Relaxed structures from a DFT study of CHCHCHCHC adsorbed on Ir(211)

They can include metastable forms and reference structures, such as a clean host or a free molecule. Learned potentials proposed many of the starting structures, and made any amorphous part.

A slab (C5H4Ir72), relaxed in rev-vdW-DF2 with the first 36 atoms held:
81
Lattice="10.5678 0 0 -2.1136 10.3543 0 0 0 25" pbc="T T F"
Ir 9.511 0.863 6
Ir 7.397 2.589 6
Ir 5.284 4.314 6
Ir 3.17 6.04 6
Ir 1.057 7.766 6
Ir -1.057 9.492 6
Ir 3.523 0 6.788
Ir 1.409 1.726 6.788
Ir -0.705 3.451 6.788
Ir 7.75 5.177 6.788
Ir 5.636 6.903 6.788
Ir 3.523 8.629 6.788
Ir 5.988 0.863 7.575
Ir 3.875 2.589 7.575
Ir 1.761 4.314 7.575
Ir -0.352 6.04 7.575
Ir 8.102 7.766 7.575
Ir 5.988 9.492 7.575
Ir 0 0 8.363
Ir 8.454 1.726 8.363
Ir 6.341 3.451 8.363
Ir 4.227 5.177 8.363
Ir 2.114 6.903 8.363
Ir 0 8.629 8.363
Ir 2.466 0.863 9.151
Ir 0.352 2.589 9.151
Ir 8.806 4.314 9.151
Ir 6.693 6.04 9.151
Ir 4.579 7.766 9.151
Ir 2.466 9.492 9.151
Ir 7.045 0 9.938
Ir 4.932 1.726 9.938
Ir 2.818 3.451 9.938
Ir 0.705 5.177 9.938
Ir -1.409 6.903 9.938
Ir 7.045 8.629 9.938
Ir 9.504 0.851 10.714
Ir 7.385 2.57 10.718
Ir 5.266 4.297 10.718
Ir 3.155 6.019 10.718
Ir 1.04 7.747 10.717
Ir -1.075 9.475 10.718
Ir 1.39 10.335 11.446
Ir 1.394 1.702 11.457
Ir 9.847 3.433 11.458
Ir 7.723 5.154 11.455
Ir 5.611 6.888 11.472
Ir 3.513 8.604 11.473
Ir 6.006 9.51 12.249
Ir 5.993 0.856 12.27
Ir 3.89 2.596 12.267
Ir 1.772 4.313 12.262
Ir -0.353 6.049 12.255
Ir 8.087 7.782 12.26
Ir 10.566 0.001 13.146
Ir 8.474 1.73 13.121
Ir 6.341 3.447 13.127
Ir -0.012 8.628 13.143
Ir 4.233 5.179 13.152
Ir 2.109 6.903 13.157
Ir 2.458 0.852 13.779
Ir 0.342 2.589 13.782
Ir 8.805 4.316 13.784
Ir 6.702 5.994 13.774
Ir 4.527 7.726 13.822
Ir 2.395 9.463 13.755
Ir 2.759 3.377 14.506
Ir 0.649 5.112 14.5
Ir 9.094 6.847 14.501
Ir 6.998 0.082 14.584
Ir 4.85 1.634 14.584
Ir 7.013 8.55 14.568
C 5.262 8.733 15.559
C 6.097 0.895 16.207
H 6.398 1.921 16.51
C 4.616 8.294 16.729
H 4.808 7.27 17.067
C 5.602 0.098 17.275
C 3.745 9.097 17.487
H 5.031 0.615 18.055
H 3.288 8.632 18.363

A slab (C5H4Ir72), relaxed in rev-vdW-DF2 with the first 36 atoms held:
81
Lattice="10.5678 0 0 -2.1136 10.3543 0 0 0 25" pbc="T T F"
Ir 9.511 0.863 6
Ir 7.397 2.589 6
Ir 5.284 4.314 6
Ir 3.17 6.04 6
Ir 1.057 7.766 6
Ir -1.057 9.492 6
Ir 3.523 0 6.788
Ir 1.409 1.726 6.788
Ir -0.705 3.451 6.788
Ir 7.75 5.177 6.788
Ir 5.636 6.903 6.788
Ir 3.523 8.629 6.788
Ir 5.988 0.863 7.575
Ir 3.875 2.589 7.575
Ir 1.761 4.314 7.575
Ir -0.352 6.04 7.575
Ir 8.102 7.766 7.575
Ir 5.988 9.492 7.575
Ir 0 0 8.363
Ir 8.454 1.726 8.363
Ir 6.341 3.451 8.363
Ir 4.227 5.177 8.363
Ir 2.114 6.903 8.363
Ir 0 8.629 8.363
Ir 2.466 0.863 9.151
Ir 0.352 2.589 9.151
Ir 8.806 4.314 9.151
Ir 6.693 6.04 9.151
Ir 4.579 7.766 9.151
Ir 2.466 9.492 9.151
Ir 7.045 0 9.938
Ir 4.932 1.726 9.938
Ir 2.818 3.451 9.938
Ir 0.705 5.177 9.938
Ir -1.409 6.903 9.938
Ir 7.045 8.629 9.938
Ir 9.507 0.855 10.71
Ir 7.388 2.573 10.718
Ir 5.273 4.296 10.71
Ir 3.156 6.021 10.717
Ir 1.04 7.75 10.717
Ir -1.067 9.474 10.721
Ir 1.401 1.698 11.459
Ir 9.849 3.436 11.454
Ir 7.724 5.155 11.453
Ir 5.611 6.886 11.475
Ir 3.505 8.611 11.489
Ir 1.416 10.309 11.508
Ir 3.876 2.594 12.233
Ir 6.001 0.868 12.27
Ir 1.764 4.312 12.257
Ir -0.361 6.049 12.256
Ir 8.085 7.791 12.274
Ir 5.998 9.514 12.253
Ir 10.56 0.008 13.138
Ir 8.477 1.734 13.119
Ir 6.343 3.441 13.135
Ir 4.236 5.155 13.131
Ir 2.088 6.881 13.098
Ir -0.02 8.63 13.137
Ir 2.446 0.874 13.775
Ir 0.354 2.589 13.787
Ir 8.807 4.313 13.784
Ir 6.699 5.995 13.769
Ir 4.538 7.697 13.773
Ir 2.39 9.433 13.965
Ir 2.775 3.399 14.501
Ir 0.642 5.115 14.498
Ir 9.091 6.841 14.511
Ir 7.011 0.13 14.632
Ir 4.877 1.733 14.571
Ir 7.028 8.553 14.589
C 5.277 8.742 15.516
C 4.201 7.883 15.926
C 2.832 8.425 16.004
C 5.601 0.55 16.089
H 2.05 7.698 16.242
C 2.51 9.804 16.171
H 4.392 6.932 16.432
H 1.529 10.019 16.611
H 5.886 1.093 17.005

A slab (C5H4Ir72), relaxed in rev-vdW-DF2 with the first 36 atoms held:
81
Lattice="10.5678 0 0 -2.1136 10.3543 0 0 0 25" pbc="T T F"
Ir 9.511 0.863 6
Ir 7.397 2.589 6
Ir 5.284 4.314 6
Ir 3.17 6.04 6
Ir 1.057 7.766 6
Ir -1.057 9.492 6
Ir 3.523 0 6.788
Ir 1.409 1.726 6.788
Ir -0.705 3.451 6.788
Ir 7.75 5.177 6.788
Ir 5.636 6.903 6.788
Ir 3.523 8.629 6.788
Ir 5.988 0.863 7.575
Ir 3.875 2.589 7.575
Ir 1.761 4.314 7.575
Ir -0.352 6.04 7.575
Ir 8.102 7.766 7.575
Ir 5.988 9.492 7.575
Ir 0 0 8.363
Ir 8.454 1.726 8.363
Ir 6.341 3.451 8.363
Ir 4.227 5.177 8.363
Ir 2.114 6.903 8.363
Ir 0 8.629 8.363
Ir 2.466 0.863 9.151
Ir 0.352 2.589 9.151
Ir 8.806 4.314 9.151
Ir 6.693 6.04 9.151
Ir 4.579 7.766 9.151
Ir 2.466 9.492 9.151
Ir 7.045 0 9.938
Ir 4.932 1.726 9.938
Ir 2.818 3.451 9.938
Ir 0.705 5.177 9.938
Ir -1.409 6.903 9.938
Ir 7.045 8.629 9.938
Ir 9.495 0.841 10.716
Ir 7.384 2.568 10.712
Ir 5.269 4.296 10.713
Ir 3.152 6.024 10.713
Ir 1.037 7.747 10.717
Ir -1.075 9.469 10.719
Ir 1.39 1.706 11.458
Ir 9.847 3.429 11.458
Ir 7.735 5.15 11.462
Ir 5.613 6.878 11.465
Ir 3.499 8.612 11.459
Ir 1.391 10.336 11.457
Ir 5.99 0.887 12.27
Ir 3.87 2.596 12.258
Ir 1.77 4.307 12.263
Ir -0.315 6.032 12.306
Ir 8.121 7.762 12.265
Ir 5.989 9.504 12.26
Ir 8.449 1.727 13.139
Ir 6.345 3.456 13.116
Ir 4.229 5.187 13.108
Ir 2.127 6.914 13.115
Ir 0.008 8.636 13.146
Ir 0.002 0.004 13.161
Ir 2.437 0.832 13.758
Ir 0.314 2.552 13.759
Ir 8.787 4.305 13.777
Ir 6.683 6.039 13.78
Ir 4.575 7.769 13.783
Ir 2.461 9.49 13.784
Ir 9.087 6.839 14.509
Ir 6.99 8.568 14.502
Ir 4.87 10.294 14.506
Ir 4.866 1.7 14.562
Ir 0.663 5.14 14.56
Ir 2.798 3.454 14.657
C 4.323 3.051 15.861
C 2.023 4.601 16.094
H 0.796 4.681 16.287
C 4.708 3.672 17.039
C 2.635 5.044 17.261
H 5.672 3.406 17.483
C 3.906 4.616 17.686
H 2.091 5.741 17.904
H 4.287 5.046 18.615

A slab (C5H4Ir72), relaxed in rev-vdW-DF2 with the first 36 atoms held:
81
Lattice="10.5678 0 0 -2.1136 10.3543 0 0 0 25" pbc="T T F"
Ir 9.511 0.863 6
Ir 7.397 2.589 6
Ir 5.284 4.314 6
Ir 3.17 6.04 6
Ir 1.057 7.766 6
Ir -1.057 9.492 6
Ir 3.523 0 6.788
Ir 1.409 1.726 6.788
Ir -0.705 3.451 6.788
Ir 7.75 5.177 6.788
Ir 5.636 6.903 6.788
Ir 3.523 8.629 6.788
Ir 5.988 0.863 7.575
Ir 3.875 2.589 7.575
Ir 1.761 4.314 7.575
Ir -0.352 6.04 7.575
Ir 8.102 7.766 7.575
Ir 5.988 9.492 7.575
Ir 0 0 8.363
Ir 8.454 1.726 8.363
Ir 6.341 3.451 8.363
Ir 4.227 5.177 8.363
Ir 2.114 6.903 8.363
Ir 0 8.629 8.363
Ir 2.466 0.863 9.151
Ir 0.352 2.589 9.151
Ir 8.806 4.314 9.151
Ir 6.693 6.04 9.151
Ir 4.579 7.766 9.151
Ir 2.466 9.492 9.151
Ir 7.045 0 9.938
Ir 4.932 1.726 9.938
Ir 2.818 3.451 9.938
Ir 0.705 5.177 9.938
Ir -1.409 6.903 9.938
Ir 7.045 8.629 9.938
Ir 9.497 0.846 10.719
Ir 7.38 2.572 10.712
Ir 5.269 4.3 10.713
Ir 3.158 6.031 10.717
Ir 1.034 7.748 10.725
Ir -1.071 9.473 10.717
Ir 7.734 5.155 11.448
Ir 5.631 6.898 11.436
Ir 1.391 1.698 11.488
Ir 9.843 3.43 11.471
Ir 3.493 8.612 11.462
Ir 1.379 10.337 11.466
Ir 5.982 0.874 12.259
Ir 3.875 2.602 12.255
Ir 1.782 4.322 12.263
Ir -0.317 6.027 12.312
Ir 8.118 7.762 12.26
Ir 5.987 9.499 12.252
Ir 8.429 1.734 13.131
Ir 6.319 3.464 13.144
Ir 4.234 5.212 13.092
Ir 2.113 6.912 13.137
Ir -0.004 8.636 13.137
Ir 8.424 10.328 13.123
Ir 0.264 2.561 13.8
Ir 8.74 4.316 13.753
Ir 6.666 6.037 13.774
Ir 4.572 7.763 13.773
Ir 2.44 9.504 13.781
Ir 2.427 0.807 13.925
Ir 4.94 1.663 14.509
Ir 9.066 6.842 14.513
Ir 6.983 8.555 14.502
Ir 4.878 10.289 14.503
Ir 2.905 3.402 14.587
Ir 0.61 5.164 14.633
C 1.688 2.035 15.35
C 0.455 2.331 15.994
C 2.357 4.775 15.972
H 3.046 5.597 16.195
H -0.214 1.536 16.343
C 0.188 3.69 16.493
C 1.157 4.711 16.729
H 9.777 3.824 16.961
H 0.92 5.489 17.462

A slab (C5H4Ir72), relaxed in rev-vdW-DF2 with the first 36 atoms held:
81
Lattice="10.5678 0 0 -2.1136 10.3543 0 0 0 25" pbc="T T F"
Ir 9.511 0.863 6
Ir 7.397 2.589 6
Ir 5.284 4.314 6
Ir 3.17 6.04 6
Ir 1.057 7.766 6
Ir -1.057 9.492 6
Ir 3.523 0 6.788
Ir 1.409 1.726 6.788
Ir -0.705 3.451 6.788
Ir 7.75 5.177 6.788
Ir 5.636 6.903 6.788
Ir 3.523 8.629 6.788
Ir 5.988 0.863 7.575
Ir 3.875 2.589 7.575
Ir 1.761 4.314 7.575
Ir -0.352 6.04 7.575
Ir 8.102 7.766 7.575
Ir 5.988 9.492 7.575
Ir 0 0 8.363
Ir 8.454 1.726 8.363
Ir 6.341 3.451 8.363
Ir 4.227 5.177 8.363
Ir 2.114 6.903 8.363
Ir 0 8.629 8.363
Ir 2.466 0.863 9.151
Ir 0.352 2.589 9.151
Ir 8.806 4.314 9.151
Ir 6.693 6.04 9.151
Ir 4.579 7.766 9.151
Ir 2.466 9.492 9.151
Ir 7.045 0 9.938
Ir 4.932 1.726 9.938
Ir 2.818 3.451 9.938
Ir 0.705 5.177 9.938
Ir -1.409 6.903 9.938
Ir 7.045 8.629 9.938
Ir 9.494 0.843 10.721
Ir 7.382 2.569 10.713
Ir 5.275 4.296 10.714
Ir 3.156 6.022 10.719
Ir 1.039 7.748 10.715
Ir -1.07 9.475 10.719
Ir 3.499 8.608 11.448
Ir 1.393 1.709 11.468
Ir 9.847 3.425 11.453
Ir 7.73 5.154 11.455
Ir 5.617 6.877 11.455
Ir 1.389 10.343 11.474
Ir 3.876 2.604 12.25
Ir 5.976 0.882 12.28
Ir 1.776 4.301 12.274
Ir -0.341 6.045 12.263
Ir 8.102 7.773 12.252
Ir 5.992 9.5 12.26
Ir 8.445 1.728 13.131
Ir 6.338 3.454 13.149
Ir 4.23 5.17 13.118
Ir 2.118 6.901 13.141
Ir 0.004 0.007 13.163
Ir 0.005 8.629 13.152
Ir 2.411 0.796 13.846
Ir 0.295 2.594 13.768
Ir 8.786 4.305 13.776
Ir 6.681 6.034 13.775
Ir 4.577 7.749 13.775
Ir 2.477 9.434 13.765
Ir 0.607 5.135 14.501
Ir 9.092 6.836 14.499
Ir 6.989 8.558 14.505
Ir 4.893 10.262 14.501
Ir 4.998 1.655 14.566
Ir 2.761 3.527 14.645
C 3.148 1.751 15.46
C 3.274 4.388 16.334
H 3.099 5.47 16.4
C 3.872 1.439 16.644
H 3.981 0.396 16.953
C 3.943 3.812 17.413
C 4.256 2.458 17.551
H 4.256 4.476 18.226
H 4.807 2.144 18.441
